Relaxed structures: P-3m1 MgO2H2(0001) on F-43m GaN(110)

8 cells of MgO2H2(0001) on 5 of GaN(110), with [11-20] along [1-10]; the film is strained by +4.0% and +1.9% in the plane and −0.8% along its normal. The learned potential PET-MAD placed the film on the substrate, for up to three pairs of terminations. DFT then relaxed up to 6 Å on each side of the interface, with the rest of the substrate held and the rest of the film rigid, and the same atoms of each slab alone.

The interface (60 Ga, 64 H, 32 Mg, 60 N and 64 O atoms), relaxed in r2SCAN+rVV10:
280
Lattice="3.1795 0 0 0 22.4826 0 0 0 50.4" pbc="T T F"
N 0.003 3.362 6.958
N 0.003 7.858 6.958
N 0.003 12.355 6.958
N 0.003 16.851 6.958
N 0.003 21.348 6.958
Ga 1.592 2.466 7.186
Ga 1.592 6.962 7.186
Ga 1.592 11.459 7.186
Ga 1.592 15.955 7.186
Ga 1.592 20.452 7.186
Ga 0.002 0.015 8.516
Ga 0.002 4.512 8.516
Ga 0.002 9.008 8.516
Ga 0.002 13.505 8.516
Ga 0.002 18.001 8.516
N 1.591 1.116 8.556
N 1.591 5.612 8.556
N 1.591 10.109 8.556
N 1.591 14.605 8.556
N 1.591 19.102 8.556
N 0.001 3.382 10.141
N 0.001 7.878 10.141
N 0.001 12.375 10.141
N 0.001 16.872 10.141
N 0.001 21.368 10.141
Ga 1.591 2.258 10.168
Ga 1.591 6.754 10.168
Ga 1.591 11.251 10.168
Ga 1.591 15.747 10.168
Ga 1.591 20.244 10.168
Ga 0 0 11.734
N 1.59 1.124 11.734
Ga 0 4.497 11.734
N 1.59 5.621 11.734
Ga 0 8.993 11.734
N 1.59 10.117 11.734
Ga 0 13.49 11.734
N 1.59 14.614 11.734
Ga 0 17.986 11.734
N 1.59 19.11 11.734
Ga 1.59 2.248 13.324
N 0 3.372 13.324
Ga 1.59 6.745 13.324
N 0 7.869 13.324
Ga 1.59 11.241 13.324
N 0 12.365 13.324
Ga 1.59 15.738 13.324
N 0 16.862 13.324
Ga 1.59 20.234 13.324
N 0 21.358 13.324
Ga 0 0 14.913
N 1.59 1.124 14.913
Ga 0 4.497 14.913
N 1.59 5.621 14.913
Ga 0 8.993 14.913
N 1.59 10.117 14.913
Ga 0 13.49 14.913
N 1.59 14.614 14.913
Ga 0 17.986 14.913
N 1.59 19.11 14.913
Ga 1.59 2.248 16.503
N 0 3.372 16.503
Ga 1.59 6.745 16.503
N 0 7.869 16.503
Ga 1.59 11.241 16.503
N 0 12.365 16.503
Ga 1.59 15.738 16.503
N 0 16.862 16.503
Ga 1.59 20.234 16.503
N 0 21.358 16.503
Ga 0 0 18.093
N 1.59 1.124 18.093
Ga 0 4.497 18.093
N 1.59 5.621 18.093
Ga 0 8.993 18.093
N 1.59 10.117 18.093
Ga 0 13.49 18.093
N 1.59 14.614 18.093
Ga 0 17.986 18.093
N 1.59 19.11 18.093
Ga 1.592 2.255 19.685
N 0.001 3.366 19.674
Ga 1.585 6.753 19.685
N 3.174 7.877 19.687
Ga 1.581 11.215 19.689
N 3.171 12.351 19.666
Ga 1.587 15.73 19.672
N 3.178 16.862 19.677
Ga 1.594 20.25 19.668
N 0.004 21.36 19.686
Ga 3.162 13.459 21.236
N 1.574 14.6 21.245
Ga 0.006 18.013 21.222
Ga 0.013 0.018 21.267
N 1.602 1.114 21.271
Ga 0 4.512 21.255
N 1.586 5.631 21.258
Ga 3.158 8.979 21.306
N 1.568 10.112 21.27
N 1.598 19.137 21.268
N 0.025 3.329 22.808
N 3.137 12.335 22.845
Ga 1.577 15.726 22.832
N 3.169 16.832 22.816
Ga 1.619 2.246 22.873
Ga 1.553 6.759 22.892
N 3.139 7.872 22.914
Ga 1.543 11.19 22.907
Ga 1.619 20.304 22.86
N 0.033 21.405 22.903
Ga 3.158 13.652 24.201
Ga 0.003 18.14 24.178
Ga 3.161 4.545 24.311
Ga 0.118 0.142 24.449
N 1.578 5.549 24.358
N 1.559 14.615 24.409
N 1.585 19.078 24.381
Ga 3.085 9.107 24.468
N 1.498 10.121 24.459
N 1.704 1.226 24.554
H 2.467 2.554 25.282
H 0.76 20.616 25.556
H 1.285 5.726 25.834
H 2.636 7.22 25.804
H 1.124 11.043 25.843
O 2.886 3.264 25.879
O 0.599 21.495 25.95
H 0.977 16.213 25.991
H 2.131 19.289 25.97
H 2.107 14.362 26.06
O 2.849 8.082 26.209
Mg 1.097 2.054 26.795
O 1.092 5.668 26.844
O 0.924 11.323 26.789
O 0.838 16.664 26.837
O 2.483 14.037 26.905
O 2.39 19.336 26.918
Mg 2.377 21.279 27.461
O 2.619 0.936 27.578
Mg 2.685 4.752 27.641
Mg 1.059 7.449 27.702
Mg 2.538 10.49 27.734
Mg 0.902 13.109 27.824
Mg 0.815 18.498 27.832
Mg 2.468 15.813 27.954
O 1.095 3.49 28.354
H 2.66 1.116 28.524
O 0.996 9.307 28.556
O 0.798 20.792 28.675
O 2.656 6.591 28.798
O 2.52 12.154 28.894
O 2.442 17.675 28.939
O 0.88 14.915 28.976
H 1.097 3.208 29.273
H 1.002 9.252 29.519
H 0.815 20.779 29.636
H 2.645 6.622 29.76
H 2.548 12.165 29.854
H 0.889 14.866 29.935
H 2.474 17.647 29.9
H 2.599 2.781 30.382
H 0.973 5.533 30.377
H 2.551 8.382 30.377
H 0.952 11.21 30.376
H 2.505 14.004 30.375
H 0.923 16.753 30.378
H 2.494 19.595 30.377
H 0.949 22.451 30.377
O 2.526 2.762 31.338
O 0.936 5.573 31.338
O 2.526 8.383 31.338
O 0.936 11.193 31.338
O 2.526 14.004 31.338
O 0.936 16.814 31.338
O 2.526 19.624 31.338
O 0.936 22.435 31.338
Mg 0.937 1.823 32.355
Mg 2.527 4.634 32.355
Mg 0.937 7.444 32.355
Mg 2.527 10.254 32.355
Mg 0.937 13.065 32.355
Mg 2.527 15.875 32.355
Mg 0.937 18.685 32.355
Mg 2.527 21.495 32.355
O 2.527 0.884 33.37
O 0.937 3.694 33.37
O 2.527 6.505 33.37
O 0.937 9.315 33.37
O 2.527 12.125 33.37
O 0.937 14.936 33.37
O 2.527 17.746 33.37
O 0.937 20.556 33.37
H 2.527 0.889 34.336
H 0.938 3.7 34.336
H 2.527 6.51 34.336
H 0.938 9.32 34.336
H 2.527 12.131 34.336
H 0.938 14.941 34.336
H 2.527 17.751 34.336
H 0.938 20.562 34.336
H 2.528 2.755 34.907
H 0.939 5.565 34.907
H 2.528 8.375 34.907
H 0.939 11.186 34.907
H 2.528 13.996 34.907
H 0.939 16.806 34.907
H 2.528 19.617 34.907
H 0.939 22.427 34.907
O 2.526 2.762 35.873
O 0.936 5.573 35.873
O 2.526 8.383 35.873
O 0.936 11.193 35.873
O 2.526 14.004 35.873
O 0.936 16.814 35.873
O 2.526 19.624 35.873
O 0.936 22.435 35.873
Mg 0.937 1.823 36.89
Mg 2.527 4.634 36.89
Mg 0.937 7.444 36.89
Mg 2.527 10.254 36.89
Mg 0.937 13.065 36.89
Mg 2.527 15.875 36.89
Mg 0.937 18.685 36.89
Mg 2.527 21.495 36.89
O 2.527 0.884 37.905
O 0.937 3.694 37.905
O 2.527 6.505 37.905
O 0.937 9.315 37.905
O 2.527 12.125 37.905
O 0.937 14.936 37.905
O 2.527 17.746 37.905
O 0.937 20.556 37.905
H 2.527 0.889 38.871
H 0.938 3.7 38.871
H 2.527 6.51 38.871
H 0.938 9.32 38.871
H 2.527 12.131 38.871
H 0.938 14.941 38.871
H 2.527 17.751 38.871
H 0.938 20.562 38.871
H 2.526 2.756 39.495
H 0.936 5.566 39.495
H 2.526 8.377 39.495
H 0.936 11.187 39.495
H 2.526 13.997 39.495
H 0.936 16.808 39.495
H 2.526 19.618 39.495
H 0.936 22.428 39.495
O 2.525 2.768 40.455
O 0.935 5.579 40.455
O 2.525 8.389 40.455
O 0.935 11.199 40.455
O 2.525 14.01 40.455
O 0.935 16.82 40.455
O 2.525 19.631 40.455
O 0.935 22.441 40.455
Mg 0.934 1.828 41.48
Mg 2.524 4.638 41.48
Mg 0.934 7.449 41.48
Mg 2.524 10.259 41.48
Mg 0.934 13.069 41.48
Mg 2.524 15.88 41.48
Mg 0.934 18.69 41.48
Mg 2.524 21.5 41.48
O 2.525 0.887 42.48
O 0.935 3.697 42.48
O 2.525 6.508 42.48
O 0.935 9.318 42.48
O 2.525 12.128 42.48
O 0.935 14.938 42.48
O 2.525 17.749 42.48
O 0.935 20.559 42.48
H 2.527 0.891 43.437
H 0.938 3.701 43.437
H 2.527 6.511 43.437
H 0.938 9.322 43.437
H 2.527 12.132 43.437
H 0.938 14.942 43.437
H 2.527 17.753 43.437
H 0.938 20.563 43.437

The strained slab of P-3m1 MgO2H2(0001) alone (64 H, 32 Mg and 64 O atoms), relaxed in r2SCAN+rVV10:
160
Lattice="3.1795 0 0 0 22.4826 0 0 0 30.72" pbc="T T F"
H 2.523 2.74 6.545
H 0.933 5.55 6.546
H 2.523 8.361 6.545
H 0.933 11.171 6.545
H 2.523 13.981 6.546
H 0.933 16.792 6.546
H 2.523 19.602 6.546
H 0.933 22.413 6.546
O 2.523 2.752 7.503
O 0.932 5.562 7.503
O 2.522 8.373 7.503
O 0.932 11.183 7.502
O 2.522 13.993 7.503
O 0.932 16.804 7.503
O 2.522 19.614 7.503
O 0.933 22.425 7.503
Mg 0.933 1.811 8.512
Mg 2.522 4.622 8.513
Mg 0.932 7.432 8.512
Mg 2.522 10.242 8.512
Mg 0.932 13.053 8.512
Mg 2.522 15.863 8.512
Mg 0.932 18.674 8.512
Mg 2.522 21.484 8.512
O 2.522 0.873 9.533
O 0.932 3.683 9.534
O 2.522 6.493 9.533
O 0.932 9.304 9.533
O 2.522 12.114 9.533
O 0.932 14.924 9.533
O 2.522 17.735 9.533
O 0.933 20.545 9.533
H 2.521 0.882 10.495
H 0.932 3.692 10.496
H 2.519 6.503 10.495
H 0.932 9.313 10.495
H 2.52 12.123 10.495
H 0.931 14.934 10.495
H 2.521 17.744 10.495
H 0.931 20.554 10.495
H 2.521 2.747 11.115
H 0.929 5.558 11.115
H 2.521 8.368 11.115
H 0.93 11.178 11.115
H 2.52 13.989 11.115
H 0.93 16.799 11.115
H 2.52 19.609 11.115
H 0.93 22.42 11.115
O 2.521 2.756 12.077
O 0.931 5.567 12.077
O 2.521 8.377 12.077
O 0.931 11.187 12.077
O 2.521 13.998 12.077
O 0.931 16.808 12.077
O 2.521 19.618 12.077
O 0.931 22.429 12.077
Mg 0.932 1.817 13.094
Mg 2.521 4.628 13.094
Mg 0.932 7.438 13.094
Mg 2.521 10.248 13.094
Mg 0.932 13.059 13.094
Mg 2.521 15.869 13.094
Mg 0.932 18.679 13.094
Mg 2.521 21.49 13.094
O 2.522 0.878 14.109
O 0.932 3.689 14.109
O 2.522 6.499 14.109
O 0.932 9.309 14.109
O 2.522 12.12 14.109
O 0.932 14.93 14.109
O 2.522 17.74 14.109
O 0.932 20.55 14.109
H 2.522 0.884 15.075
H 0.932 3.694 15.075
H 2.522 6.504 15.075
H 0.932 9.315 15.075
H 2.522 12.125 15.075
H 0.932 14.935 15.075
H 2.522 17.745 15.075
H 0.932 20.556 15.075
H 2.523 2.749 15.646
H 0.933 5.559 15.646
H 2.523 8.37 15.646
H 0.933 11.18 15.646
H 2.523 13.99 15.646
H 0.933 16.801 15.646
H 2.523 19.611 15.646
H 0.933 22.421 15.646
O 2.521 2.756 16.612
O 0.931 5.567 16.612
O 2.521 8.377 16.612
O 0.931 11.187 16.612
O 2.521 13.998 16.612
O 0.931 16.808 16.612
O 2.521 19.618 16.612
O 0.931 22.429 16.612
Mg 0.932 1.817 17.629
Mg 2.521 4.628 17.629
Mg 0.932 7.438 17.629
Mg 2.521 10.248 17.629
Mg 0.932 13.059 17.629
Mg 2.521 15.869 17.629
Mg 0.932 18.679 17.629
Mg 2.521 21.49 17.629
O 2.522 0.878 18.644
O 0.932 3.689 18.644
O 2.522 6.499 18.644
O 0.932 9.309 18.644
O 2.522 12.12 18.644
O 0.932 14.93 18.644
O 2.522 17.74 18.644
O 0.932 20.55 18.644
H 2.522 0.884 19.61
H 0.932 3.694 19.61
H 2.522 6.504 19.61
H 0.932 9.315 19.61
H 2.522 12.125 19.61
H 0.932 14.935 19.61
H 2.522 17.745 19.61
H 0.932 20.556 19.61
H 2.52 2.75 20.234
H 0.93 5.56 20.234
H 2.52 8.371 20.234
H 0.93 11.181 20.234
H 2.52 13.991 20.234
H 0.93 16.802 20.234
H 2.52 19.612 20.234
H 0.93 22.422 20.234
O 2.519 2.763 21.194
O 0.929 5.573 21.194
O 2.519 8.383 21.194
O 0.929 11.194 21.194
O 2.519 14.004 21.194
O 0.929 16.814 21.194
O 2.519 19.625 21.194
O 0.929 22.435 21.194
Mg 0.929 1.822 22.219
Mg 2.518 4.633 22.219
Mg 0.929 7.443 22.219
Mg 2.518 10.253 22.219
Mg 0.929 13.064 22.219
Mg 2.518 15.874 22.219
Mg 0.929 18.684 22.219
Mg 2.518 21.495 22.219
O 2.52 0.881 23.22
O 0.93 3.691 23.22
O 2.52 6.502 23.22
O 0.93 9.312 23.22
O 2.52 12.122 23.22
O 0.93 14.933 23.22
O 2.52 17.743 23.22
O 0.93 20.553 23.22
H 2.522 0.885 24.176
H 0.932 3.695 24.176
H 2.522 6.506 24.176
H 0.932 9.316 24.176
H 2.522 12.126 24.176
H 0.932 14.937 24.176
H 2.522 17.747 24.176
H 0.932 20.557 24.176
